Relaxed structures from a DFT study of the Σ51 (551)[1-10] symmetric tilt grain boundary in bcc W

They can include metastable forms and reference structures, such as a clean host or a free molecule. Learned potentials proposed many of the starting structures, and made any amorphous part.

One form of the boundary (W112), relaxed in r2SCAN:
112
Lattice="4.4816 0 0 2.2408 16.0026 0 0 0 25.3454" pbc="T T T"
W 3.361 10.433 0.122
W 5.602 8.879 0.422
W 3.361 7.303 0.689
W 1.12 5.748 0.819
W 3.361 4.183 0.931
W 1.12 2.626 1.039
W 3.361 1.058 1.201
W 3.361 15.477 1.424
W 5.602 13.885 1.693
W 3.361 12.316 2.013
W 5.602 10.741 2.317
W 3.361 9.184 2.626
W 1.12 7.61 2.887
W 3.361 6.046 3.082
W 1.12 4.485 3.206
W 3.361 2.93 3.309
W 1.12 1.359 3.434
W 5.602 15.792 3.598
W 3.361 14.214 3.878
W 5.602 12.648 4.18
W 3.361 11.123 4.512
W 5.602 9.513 4.826
W 3.361 7.918 5.121
W 1.12 6.346 5.378
W 3.361 4.774 5.502
W 3.361 1.625 5.624
W 1.12 3.198 5.565
W 1.12 0.033 5.793
W 5.602 14.495 5.981
W 3.361 13.113 6.515
W 5.602 11.584 6.708
W 3.361 10.032 6.887
W 5.602 8.223 7.325
W 3.361 6.55 7.728
W 1.12 1.697 7.797
W 3.361 3.277 7.815
W 1.12 4.881 7.828
W 3.361 0.097 7.857
W 3.361 12.079 9.011
W 5.602 13.658 9.044
W 3.361 8.9 9.094
W 5.602 10.472 9.059
W 3.361 15.406 9.427
W 3.361 1.431 9.933
W 1.12 2.958 10.056
W 3.361 4.53 10.183
W 1.12 6.032 10.333
W 3.361 7.374 11.003
W 5.602 8.912 11.15
W 3.361 10.498 11.273
W 5.602 12.064 11.319
W 3.361 13.638 11.43
W 5.602 15.234 11.624
W 1.12 0.845 11.904
W 3.361 2.512 12.241
W 1.12 4.075 12.462
W 3.361 5.57 12.795
W 1.12 7.123 13.094
W 3.361 8.7 13.362
W 5.602 10.255 13.492
W 3.361 11.82 13.603
W 5.602 13.377 13.712
W 3.361 14.945 13.873
W 3.361 0.526 14.097
W 1.12 2.118 14.366
W 3.361 3.687 14.686
W 1.12 5.262 14.99
W 3.361 6.819 15.299
W 5.602 8.393 15.559
W 3.361 9.957 15.755
W 5.602 11.518 15.879
W 3.361 13.073 15.981
W 5.602 14.643 16.107
W 1.12 0.211 16.271
W 3.361 1.789 16.551
W 1.12 3.354 16.853
W 3.361 4.88 17.184
W 1.12 6.489 17.499
W 3.361 8.085 17.793
W 5.602 9.657 18.051
W 3.361 11.229 18.175
W 5.602 12.805 18.238
W 3.361 14.378 18.297
W 5.602 15.97 18.466
W 1.12 1.508 18.654
W 3.361 2.89 19.188
W 1.12 4.418 19.381
W 3.361 5.971 19.559
W 1.12 7.779 19.998
W 3.361 9.453 20.401
W 5.602 11.122 20.501
W 3.361 12.725 20.487
W 5.602 14.306 20.47
W 3.361 15.905 20.529
W 1.12 2.345 21.717
W 3.361 3.923 21.684
W 1.12 5.531 21.732
W 3.361 7.103 21.766
W 3.361 0.597 22.1
W 3.361 14.572 22.605
W 5.602 13.044 22.729
W 3.361 11.473 22.856
W 5.602 9.97 23.005
W 3.361 8.628 23.676
W 1.12 7.091 23.823
W 3.361 5.504 23.946
W 1.12 3.939 23.992
W 3.361 2.365 24.103
W 1.12 0.769 24.297
W 5.602 15.158 24.576
W 3.361 13.491 24.913
W 5.602 11.928 25.135

One form of the boundary (W112), relaxed in r2SCAN:
112
Lattice="4.4816 0 0 2.2408 16.0026 0 0 0 25.3452" pbc="T T T"
W 2.241 9.361 0.086
W 4.482 7.79 0.25
W 2.241 6.212 0.53
W 4.482 4.647 0.832
W 2.241 3.121 1.164
W 4.482 1.512 1.479
W 4.482 15.919 1.773
W 2.241 14.347 2.03
W 2.241 11.199 2.217
W 4.482 12.775 2.154
W 4.482 9.626 2.276
W 2.241 8.034 2.445
W 4.482 6.494 2.633
W 2.241 5.112 3.167
W 4.482 3.583 3.36
W 2.241 2.031 3.539
W 4.482 0.222 3.977
W 2.241 9.698 4.449
W 4.482 14.551 4.38
W 4.482 8.099 4.509
W 4.482 11.279 4.467
W 2.241 12.882 4.48
W 2.241 0.898 5.746
W 4.482 2.47 5.711
W 2.241 4.078 5.663
W 4.482 5.656 5.696
W 2.241 7.404 6.079
W 4.482 9.433 6.585
W 2.241 10.96 6.708
W 4.482 12.531 6.835
W 2.241 14.034 6.985
W 4.482 15.376 7.655
W 4.482 0.911 7.802
W 2.241 2.497 7.925
W 4.482 4.062 7.971
W 2.241 5.637 8.082
W 4.482 7.232 8.276
W 2.241 8.846 8.555
W 4.482 10.513 8.893
W 2.241 12.076 9.114
W 4.482 13.571 9.447
W 2.241 15.125 9.746
W 2.241 0.699 10.014
W 4.482 2.254 10.144
W 2.241 3.818 10.255
W 4.482 5.376 10.364
W 2.241 6.944 10.525
W 4.482 8.527 10.749
W 2.241 10.119 11.018
W 4.482 11.688 11.338
W 2.241 13.263 11.642
W 4.482 14.82 11.951
W 4.482 0.392 12.211
W 2.241 1.956 12.407
W 4.482 3.516 12.531
W 2.241 5.072 12.633
W 4.482 6.642 12.759
W 2.241 8.212 12.923
W 4.482 9.79 13.202
W 2.241 11.356 13.505
W 4.482 12.881 13.836
W 2.241 14.491 14.151
W 2.241 0.084 14.445
W 4.482 1.655 14.703
W 2.241 3.227 14.827
W 4.482 4.804 14.89
W 2.241 6.377 14.948
W 4.482 7.968 15.118
W 2.241 9.509 15.306
W 4.482 10.891 15.84
W 2.241 12.419 16.033
W 4.482 13.972 16.211
W 2.241 15.781 16.65
W 2.241 1.452 17.053
W 2.241 4.724 17.139
W 4.482 6.305 17.122
W 4.482 3.121 17.153
W 2.241 7.904 17.181
W 4.482 11.925 18.336
W 2.241 10.346 18.368
W 2.241 13.532 18.384
W 4.482 15.104 18.418
W 4.482 8.598 18.752
W 2.241 6.57 19.257
W 4.482 5.043 19.38
W 2.241 3.471 19.508
W 4.482 1.969 19.657
W 2.241 0.627 20.328
W 2.241 15.092 20.475
W 2.241 11.94 20.644
W 4.482 13.505 20.598
W 4.482 10.366 20.754
W 2.241 8.77 20.949
W 4.482 7.156 21.228
W 2.241 5.489 21.565
W 4.482 3.926 21.787
W 2.241 2.431 22.119
W 4.482 0.878 22.419
W 4.482 15.304 22.686
W 2.241 13.749 22.817
W 4.482 12.184 22.928
W 2.241 10.627 23.037
W 4.482 9.059 23.198
W 2.241 7.476 23.421
W 4.482 5.884 23.691
W 2.241 4.315 24.01
W 4.482 2.739 24.315
W 2.241 1.182 24.624
W 2.241 15.611 24.884
W 4.482 14.047 25.079
W 2.241 12.486 25.203
W 4.482 10.931 25.306

One form of the boundary (W114), relaxed in r2SCAN:
114
Lattice="4.4816 0 0 2.2408 16.0026 0 0 0 25.8004" pbc="T T T"
W 3.361 10.327 0.07
W 5.602 8.769 0.374
W 3.361 7.2 0.654
W 1.12 5.66 0.815
W 3.361 4.105 0.964
W 1.12 2.552 1.113
W 3.361 0.969 1.294
W 3.361 15.375 1.494
W 5.602 13.75 1.739
W 3.361 12.183 1.981
W 5.602 10.611 2.282
W 3.361 9.049 2.59
W 1.12 7.496 2.884
W 3.361 5.949 3.102
W 1.12 4.407 3.266
W 3.361 2.852 3.374
W 1.12 1.283 3.509
W 5.602 15.694 3.668
W 3.361 14.106 3.859
W 5.602 12.509 4.142
W 3.361 10.931 4.452
W 5.602 9.388 4.833
W 3.361 7.813 5.152
W 1.12 6.272 5.435
W 3.361 4.703 5.588
W 3.361 1.555 5.725
W 1.12 3.135 5.657
W 3.361 15.982 5.81
W 5.602 14.369 6.017
W 3.361 12.826 6.224
W 5.602 11.407 6.692
W 3.361 9.901 6.925
W 5.602 8.158 7.403
W 3.361 6.549 7.817
W 1.12 1.662 7.935
W 3.361 3.259 7.939
W 1.12 4.872 7.932
W 3.361 0.092 7.952
W 3.361 14.504 8.037
W 3.361 8.937 9.23
W 5.602 10.519 9.173
W 3.361 12.096 9.187
W 5.602 13.818 9.564
W 3.361 1.451 10.139
W 3.361 15.901 10.06
W 1.12 3.035 10.217
W 3.361 4.582 10.318
W 1.12 6.117 10.458
W 3.361 7.448 11.165
W 5.602 8.994 11.315
W 3.361 10.574 11.458
W 5.602 12.123 11.574
W 3.361 13.735 11.757
W 5.602 15.336 12.003
W 1.12 1.046 12.299
W 3.361 2.631 12.457
W 1.12 4.192 12.641
W 3.361 5.675 12.97
W 1.12 7.234 13.274
W 3.361 8.803 13.554
W 5.602 10.343 13.716
W 3.361 11.898 13.864
W 5.602 13.451 14.014
W 3.361 15.033 14.194
W 3.361 0.628 14.394
W 1.12 2.253 14.639
W 3.361 3.819 14.881
W 1.12 5.392 15.182
W 3.361 6.954 15.49
W 5.602 8.506 15.784
W 3.361 10.053 16.002
W 5.602 11.596 16.166
W 3.361 13.151 16.274
W 5.602 14.72 16.409
W 1.12 0.309 16.568
W 3.361 1.897 16.759
W 1.12 3.494 17.042
W 3.361 5.071 17.352
W 1.12 6.615 17.733
W 3.361 8.19 18.052
W 5.602 9.731 18.335
W 3.361 11.299 18.488
W 5.602 12.867 18.557
W 3.361 14.448 18.626
W 3.361 0.021 18.71
W 1.12 1.633 18.918
W 3.361 3.177 19.124
W 1.12 4.595 19.593
W 3.361 6.101 19.825
W 1.12 7.845 20.303
W 3.361 9.453 20.718
W 5.602 11.131 20.833
W 3.361 12.744 20.839
W 5.602 14.341 20.835
W 3.361 1.499 20.938
W 3.361 15.91 20.852
W 3.361 3.906 22.087
W 1.12 5.484 22.073
W 3.361 7.065 22.13
W 1.12 2.185 22.464
W 3.361 0.101 22.96
W 3.361 14.551 23.039
W 5.602 12.968 23.118
W 3.361 11.421 23.218
W 5.602 9.886 23.358
W 3.361 8.554 24.065
W 1.12 7.009 24.215
W 3.361 5.429 24.358
W 1.12 3.88 24.474
W 3.361 2.267 24.657
W 1.12 0.667 24.903
W 5.602 14.957 25.199
W 3.361 13.372 25.357
W 5.602 11.811 25.541

One form of the boundary (W238), relaxed in r2SCAN:
238
Lattice="8.9633 0 0 2.2408 16.0026 0 0 0 26.9722" pbc="T T T"
W 2.24 10.987 0.055
W 6.723 10.991 0.058
W 4.478 9.441 0.252
W 8.966 9.441 0.25
W 2.238 7.871 0.442
W 6.725 7.887 0.418
W 4.475 6.295 0.601
W 8.97 6.299 0.596
W 2.24 4.697 0.844
W 6.723 4.706 0.768
W 4.458 3.11 1.068
W 8.986 3.11 1.068
W 6.723 1.522 1.269
W 2.239 1.594 1.362
W 0.01 0.012 1.552
W 4.471 0.01 1.552
W 4.481 14.411 1.834
W 8.962 14.402 1.83
W 2.24 12.825 2.11
W 6.721 12.823 2.109
W 4.479 11.267 2.389
W 8.964 11.265 2.388
W 2.239 9.702 2.549
W 6.722 9.694 2.539
W 4.479 8.127 2.642
W 8.965 8.127 2.64
W 6.722 6.543 2.711
W 2.241 6.527 2.802
W 4.479 4.941 2.927
W 8.964 4.944 2.927
W 6.721 3.348 3.078
W 2.239 3.576 3.496
W 4.45 2.033 3.629
W 8.992 2.036 3.63
W 6.721 0.467 3.748
W 2.24 0.492 3.778
W 2.241 14.937 3.9
W 6.72 14.931 3.9
W 4.481 13.121 4.338
W 8.962 13.111 4.342
W 2.239 11.401 4.775
W 6.722 11.414 4.764
W 6.722 4.991 4.857
W 4.473 6.571 4.856
W 8.971 6.573 4.855
W 2.241 8.134 4.875
W 6.721 8.139 4.871
W 4.486 9.755 4.869
W 8.958 9.755 4.871
W 4.484 0.959 6.067
W 8.958 0.957 6.066
W 2.24 2.574 6.098
W 6.721 2.582 6.117
W 2.238 13.775 6.077
W 6.721 13.782 6.083
W 4.481 15.356 6.078
W 8.962 15.366 6.075
W 4.399 4.272 6.41
W 9.044 4.272 6.407
W 2.239 5.949 6.736
W 6.722 6.182 7
W 4.46 7.702 7.103
W 8.982 7.702 7.105
W 2.24 9.265 7.235
W 6.721 9.278 7.23
W 4.478 10.785 7.381
W 8.964 10.786 7.382
W 2.238 12.166 7.926
W 6.722 12.17 7.929
W 4.48 13.731 8.094
W 8.962 13.73 8.093
W 2.24 0.918 8.348
W 6.722 0.917 8.348
W 2.24 15.347 8.259
W 6.721 15.348 8.261
W 4.483 2.493 8.475
W 8.96 2.493 8.475
W 2.239 4.053 8.705
W 6.722 4.054 8.708
W 4.47 5.622 8.984
W 8.973 5.624 8.987
W 2.24 7.198 9.223
W 6.722 7.255 9.306
W 4.475 8.807 9.484
W 8.968 8.809 9.487
W 2.237 10.326 9.744
W 6.724 10.335 9.748
W 4.479 11.902 9.995
W 8.964 11.906 10.003
W 2.238 13.508 10.258
W 6.724 13.511 10.259
W 4.481 15.095 10.42
W 8.963 15.095 10.426
W 4.483 0.672 10.607
W 8.961 0.672 10.607
W 2.239 2.225 10.786
W 6.723 2.22 10.794
W 4.481 3.769 11.009
W 8.962 3.77 11.012
W 2.24 5.314 11.247
W 6.721 5.314 11.254
W 4.477 6.868 11.479
W 8.967 6.872 11.483
W 2.236 8.423 11.695
W 6.727 8.434 11.718
W 4.479 10.008 11.912
W 8.965 10.017 11.929
W 2.235 11.602 12.157
W 6.727 11.607 12.16
W 4.481 13.203 12.376
W 8.964 13.199 12.397
W 2.233 14.793 12.609
W 6.73 14.794 12.611
W 2.241 0.374 12.827
W 6.722 0.358 12.846
W 4.482 1.92 13.065
W 8.963 1.921 13.066
W 2.241 3.472 13.308
W 6.723 3.469 13.312
W 4.481 5.012 13.544
W 8.964 5.015 13.542
W 2.238 6.562 13.736
W 6.726 6.562 13.738
W 4.479 8.116 13.904
W 8.966 8.131 13.928
W 2.234 9.704 14.082
W 6.729 9.708 14.087
W 4.481 11.296 14.254
W 8.964 11.306 14.331
W 2.218 12.893 14.555
W 6.747 12.893 14.554
W 8.965 14.408 14.848
W 4.481 14.48 14.755
W 6.733 15.993 15.038
W 11.194 15.991 15.038
W 2.242 1.6 15.316
W 6.723 1.592 15.32
W 4.483 3.18 15.595
W 8.964 3.178 15.596
W 2.24 4.738 15.874
W 6.725 4.736 15.875
W 4.482 6.309 16.025
W 8.965 6.301 16.035
W 2.239 7.875 16.126
W 6.725 7.876 16.128
W 4.482 9.46 16.197
W 8.963 9.475 16.288
W 2.24 11.059 16.413
W 6.725 11.062 16.414
W 4.483 12.655 16.564
W 8.965 12.427 16.982
W 2.212 13.967 17.116
W 6.754 13.97 17.115
W 4.483 15.535 17.235
W 8.964 15.511 17.264
W 4.484 1.071 17.386
W 8.963 1.065 17.386
W 2.243 2.891 17.828
W 6.723 2.882 17.824
W 4.482 4.589 18.25
W 8.965 4.601 18.261
W 2.233 9.429 18.342
W 6.731 9.431 18.342
W 4.482 11.012 18.343
W 2.246 6.248 18.357
W 6.719 6.247 18.356
W 4.483 7.864 18.358
W 8.963 7.868 18.361
W 2.242 0.636 19.561
W 6.723 0.646 19.564
W 4.483 2.221 19.569
W 8.966 2.228 19.563
W 4.483 13.421 19.603
W 8.964 13.428 19.584
W 2.246 15.046 19.552
W 6.72 15.044 19.553
W 2.16 11.73 19.893
W 6.805 11.731 19.896
W 8.965 10.054 20.222
W 4.482 9.821 20.486
W 2.222 8.3 20.592
W 6.744 8.3 20.589
W 4.483 6.724 20.716
W 8.964 6.738 20.721
W 2.24 5.217 20.868
W 6.726 5.217 20.867
W 4.482 3.833 21.415
W 8.966 3.837 21.412
W 2.242 2.272 21.579
W 6.724 2.272 21.58
W 4.483 0.654 21.748
W 8.964 0.656 21.745
W 4.482 15.086 21.834
W 8.965 15.084 21.834
W 2.245 13.51 21.961
W 6.721 13.51 21.961
W 4.482 11.948 22.194
W 8.965 11.949 22.191
W 2.231 10.379 22.473
W 6.735 10.38 22.47
W 8.964 8.804 22.709
W 4.482 8.748 22.792
W 2.236 7.194 22.973
W 6.729 7.196 22.97
W 4.48 5.668 23.234
W 8.967 5.676 23.23
W 2.24 4.096 23.489
W 6.725 4.1 23.482
W 4.48 2.492 23.745
W 8.966 2.495 23.744
W 2.241 0.908 23.913
W 6.723 0.908 23.906
W 2.243 15.331 24.093
W 6.722 15.331 24.093
W 4.481 13.783 24.28
W 8.965 13.778 24.272
W 2.242 12.232 24.498
W 6.723 12.234 24.495
W 4.483 10.689 24.74
W 8.964 10.689 24.734
W 2.237 9.131 24.969
W 6.727 9.134 24.965
W 4.477 7.568 25.204
W 8.968 7.58 25.181
W 2.239 5.986 25.416
W 6.725 5.995 25.398
W 4.477 4.395 25.646
W 8.969 4.4 25.643
W 2.24 2.804 25.883
W 6.723 2.8 25.862
W 4.474 1.208 26.097
W 8.971 1.209 26.095
W 4.482 15.645 26.332
W 8.963 15.629 26.313
W 2.241 14.082 26.553
W 6.722 14.082 26.551
W 4.481 12.534 26.798
W 8.963 12.53 26.794

One form of the boundary (W114), relaxed in r2SCAN:
114
Lattice="4.4816 0 0 2.2408 16.0026 0 0 0 25.8048" pbc="T T T"
W 3.361 10.288 0.307
W 5.602 8.739 0.507
W 3.361 7.143 0.683
W 3.361 4.002 0.831
W 1.12 5.573 0.758
W 1.12 2.437 0.956
W 3.361 0.873 1.212
W 3.361 15.286 1.481
W 5.602 13.67 1.787
W 3.361 12.142 2.102
W 5.602 10.571 2.397
W 3.361 8.983 2.686
W 1.12 7.412 2.866
W 3.361 5.841 3.021
W 1.12 4.29 3.144
W 3.361 2.74 3.276
W 1.12 1.189 3.459
W 5.602 15.616 3.692
W 3.361 14.051 3.963
W 5.602 12.471 4.271
W 3.361 10.896 4.557
W 5.602 9.316 4.842
W 3.361 7.721 5.08
W 1.12 6.152 5.285
W 3.361 4.594 5.443
W 1.12 3.048 5.569
W 3.361 1.487 5.709
W 3.361 15.933 5.868
W 5.602 14.351 6.148
W 3.361 12.784 6.452
W 5.602 11.285 6.761
W 3.361 9.712 6.972
W 5.602 8.055 7.283
W 3.361 6.447 7.551
W 1.12 4.863 7.751
W 1.12 1.731 7.927
W 3.361 3.292 7.863
W 3.361 0.144 8.066
W 3.361 14.598 8.227
W 5.602 13.252 8.893
W 3.361 11.745 9.034
W 5.602 10.17 9.159
W 3.361 8.637 9.271
W 1.12 6.636 9.76
W 1.12 0.137 10.115
W 3.361 1.703 10.148
W 3.361 4.899 10.147
W 1.12 3.313 10.18
W 3.361 7.331 11.358
W 5.602 8.924 11.413
W 3.361 10.507 11.406
W 5.602 12.107 11.397
W 3.361 13.786 11.498
W 5.602 15.448 11.9
W 1.12 1.243 12.326
W 3.361 2.803 12.492
W 1.12 4.331 12.682
W 3.361 5.715 13.209
W 1.12 7.263 13.409
W 3.361 8.86 13.585
W 5.602 10.429 13.661
W 3.361 12 13.734
W 5.602 13.566 13.858
W 3.361 15.13 14.115
W 3.361 0.717 14.383
W 1.12 2.333 14.689
W 3.361 3.86 15.004
W 1.12 5.432 15.299
W 3.361 7.019 15.589
W 5.602 8.59 15.768
W 3.361 10.162 15.924
W 5.602 11.712 16.047
W 3.361 13.263 16.178
W 5.602 14.813 16.361
W 1.12 0.387 16.595
W 3.361 1.952 16.866
W 1.12 3.532 17.173
W 3.361 5.106 17.459
W 1.12 6.686 17.744
W 3.361 8.281 17.982
W 5.602 9.85 18.188
W 3.361 11.408 18.345
W 5.602 12.955 18.471
W 3.361 14.516 18.611
W 3.361 0.07 18.77
W 1.12 1.651 19.05
W 3.361 3.218 19.354
W 1.12 4.718 19.663
W 3.361 6.29 19.875
W 1.12 7.947 20.185
W 3.361 9.556 20.453
W 5.602 11.14 20.654
W 3.361 12.711 20.766
W 5.602 14.272 20.829
W 3.361 15.859 20.968
W 3.361 1.404 21.13
W 1.12 2.751 21.795
W 3.361 4.258 21.937
W 1.12 5.833 22.061
W 3.361 7.365 22.173
W 5.602 9.367 22.663
W 3.361 11.104 23.049
W 5.602 15.865 23.017
W 5.602 12.689 23.082
W 3.361 14.299 23.05
W 1.12 3.895 24.3
W 3.361 5.496 24.308
W 1.12 7.078 24.315
W 3.361 8.672 24.26
W 3.361 2.217 24.401
W 1.12 0.554 24.802
W 5.602 14.759 25.229
W 3.361 13.2 25.395
W 5.602 11.671 25.584

The cleaved cell (W112), relaxed in r2SCAN with forces of up to 0.11 eV/Å left:
112
Lattice="4.4816 0 0 2.2408 16.0026 0 0 0 38.3454" pbc="T T F"
W 3.363 1.398 6.89
W 1.122 2.882 7.071
W 3.363 4.445 7.295
W 1.122 5.956 7.518
W 3.363 7.495 7.779
W 5.603 9.006 8.011
W 3.363 10.537 8.223
W 5.603 12.1 8.396
W 3.363 13.665 8.547
W 5.603 15.271 8.653
W 1.122 0.813 8.792
W 3.363 2.459 9.132
W 1.122 4.029 9.394
W 3.363 5.609 9.675
W 1.122 7.153 9.939
W 3.363 8.711 10.19
W 5.603 10.254 10.393
W 3.363 11.808 10.556
W 5.603 13.367 10.699
W 3.363 14.936 10.843
W 3.363 0.519 11.042
W 1.122 2.108 11.294
W 3.363 3.704 11.605
W 1.122 5.279 11.894
W 3.363 6.84 12.178
W 5.603 8.4 12.448
W 3.363 9.952 12.669
W 5.603 11.513 12.821
W 3.363 13.074 12.942
W 5.603 14.654 13.073
W 1.122 0.225 13.213
W 3.363 1.811 13.483
W 1.122 3.374 13.768
W 3.363 4.899 14.084
W 1.122 6.503 14.393
W 3.363 8.089 14.693
W 5.603 9.655 14.973
W 3.363 11.228 15.112
W 5.603 12.806 15.183
W 3.363 14.384 15.244
W 5.603 15.981 15.4
W 1.122 1.525 15.574
W 3.363 2.901 16.1
W 1.122 4.429 16.288
W 3.363 5.98 16.459
W 1.122 7.789 16.913
W 3.363 9.476 17.34
W 5.603 11.148 17.439
W 3.363 12.755 17.428
W 5.603 14.335 17.417
W 3.363 15.935 17.453
W 3.363 3.914 18.61
W 1.122 5.517 18.639
W 1.122 2.321 18.659
W 3.363 7.099 18.668
W 3.363 0.562 19.088
W 3.363 14.623 19.554
W 5.603 13.094 19.677
W 3.363 11.522 19.793
W 5.603 10.024 19.94
W 3.363 8.661 20.552
W 1.122 7.115 20.7
W 3.363 5.511 20.841
W 1.122 3.944 20.913
W 3.363 2.365 21.048
W 1.122 0.784 21.278
W 5.603 15.176 21.573
W 3.363 13.538 21.875
W 5.603 11.969 22.082
W 3.363 10.466 22.373
W 5.603 8.904 22.641
W 3.363 7.314 22.891
W 1.122 5.747 23.031
W 3.363 4.169 23.181
W 1.122 2.609 23.335
W 3.363 1.048 23.537
W 3.363 15.486 23.789
W 5.603 13.913 24.045
W 3.363 12.35 24.315
W 5.603 10.779 24.568
W 3.363 9.212 24.833
W 1.122 7.635 25.06
W 3.363 6.052 25.249
W 1.122 4.484 25.418
W 3.363 2.923 25.595
W 1.122 1.362 25.785
W 5.603 15.802 26.01
W 3.363 14.241 26.255
W 5.603 12.669 26.504
W 3.363 11.097 26.757
W 5.603 9.505 27.029
W 3.363 7.923 27.275
W 1.122 6.35 27.485
W 3.363 4.784 27.659
W 1.122 3.229 27.845
W 3.363 1.667 28.037
W 1.122 0.117 28.251
W 5.603 14.553 28.485
W 3.363 12.999 28.727
W 5.603 11.419 28.977
W 3.363 9.849 29.217
W 5.603 8.221 29.531
W 3.363 6.681 29.679
W 1.122 5.084 29.804
W 3.363 3.515 29.987
W 1.122 1.943 30.19
W 3.363 0.397 30.412
W 3.363 14.877 30.643
W 5.603 13.331 30.882
W 3.363 11.822 31.086
W 5.603 10.254 31.287
W 3.363 8.772 31.455

The cleaved cell (W112), relaxed in r2SCAN:
112
Lattice="4.4816 0 0 2.2408 16.0026 0 0 0 38.3454" pbc="T T F"
W 3.363 9.443 6.964
W 5.603 10.912 7.129
W 3.363 12.478 7.287
W 5.603 13.992 7.463
W 3.363 15.558 7.661
W 3.363 1.098 7.875
W 1.122 2.677 8.1
W 3.363 4.265 8.347
W 1.122 5.84 8.576
W 3.363 7.412 8.759
W 5.603 8.941 8.924
W 3.363 10.538 9.214
W 5.603 12.101 9.421
W 3.363 13.68 9.618
W 5.603 15.245 9.809
W 1.122 0.824 10.01
W 3.363 2.397 10.229
W 1.122 3.969 10.464
W 3.363 5.53 10.719
W 1.122 7.083 10.955
W 3.363 8.644 11.211
W 5.603 10.199 11.448
W 3.363 11.77 11.672
W 5.603 13.339 11.848
W 3.363 14.924 12.018
W 3.363 0.509 12.213
W 1.122 2.095 12.428
W 3.363 3.673 12.678
W 1.122 5.249 12.947
W 3.363 6.802 13.214
W 5.603 8.365 13.48
W 3.363 9.914 13.724
W 5.603 11.466 13.911
W 3.363 13.027 14.058
W 5.603 14.612 14.205
W 1.122 0.191 14.358
W 3.363 1.78 14.606
W 1.122 3.346 14.862
W 3.363 4.878 15.157
W 1.122 6.475 15.449
W 3.363 8.057 15.743
W 5.603 9.619 16.035
W 3.363 11.189 16.194
W 5.603 12.772 16.288
W 3.363 14.355 16.363
W 5.603 15.967 16.532
W 1.122 1.511 16.709
W 3.363 2.908 17.192
W 1.122 4.428 17.368
W 3.363 5.982 17.533
W 1.122 7.757 17.967
W 3.363 9.429 18.404
W 5.603 11.103 18.527
W 3.363 12.711 18.53
W 5.603 14.285 18.522
W 3.363 15.896 18.579
W 1.122 2.329 19.73
W 3.363 3.903 19.684
W 1.122 5.517 19.714
W 3.363 7.08 19.754
W 3.363 0.553 20.164
W 3.363 14.578 20.668
W 5.603 13.065 20.79
W 3.363 11.497 20.897
W 5.603 10.005 21.037
W 3.363 8.644 21.64
W 1.122 7.095 21.782
W 3.363 5.486 21.92
W 1.122 3.913 21.992
W 3.363 2.33 22.137
W 1.122 0.74 22.371
W 5.603 15.139 22.679
W 3.363 13.509 22.995
W 5.603 11.948 23.194
W 3.363 10.444 23.472
W 5.603 8.885 23.723
W 3.363 7.293 23.965
W 1.122 5.722 24.103
W 3.363 4.142 24.253
W 1.122 2.585 24.413
W 3.363 1.03 24.635
W 3.363 15.47 24.906
W 5.603 13.896 25.166
W 3.363 12.335 25.432
W 5.603 10.765 25.673
W 3.363 9.192 25.913
W 1.122 7.611 26.117
W 3.363 6.028 26.307
W 1.122 4.448 26.474
W 3.363 2.885 26.66
W 1.122 1.311 26.898
W 5.603 15.752 27.153
W 3.363 14.188 27.413
W 5.603 12.629 27.648
W 3.363 11.068 27.892
W 5.603 9.496 28.115
W 3.363 7.928 28.326
W 1.122 6.35 28.521
W 3.363 4.788 28.712
W 1.122 3.21 28.915
W 3.363 1.649 29.129
W 1.122 0.05 29.436
W 5.603 14.52 29.602
W 3.363 12.945 29.786
W 5.603 11.363 30.012
W 3.363 9.775 30.246
W 5.603 8.201 30.466
W 3.363 6.663 30.676
W 1.122 5.102 30.872
W 3.363 3.593 31.047
W 1.122 2.031 31.215
W 3.363 0.563 31.381
